Relaxed crystal structures

Nb3Sn (Pm-3n), relaxed in LDA:
{"group": "Pm-3n", "cell": {"a": 5.221}, "sites": [["Nb", "6c", 0.25, 0, 0.5], ["Sn", "2a", 0, 0, 0]]}
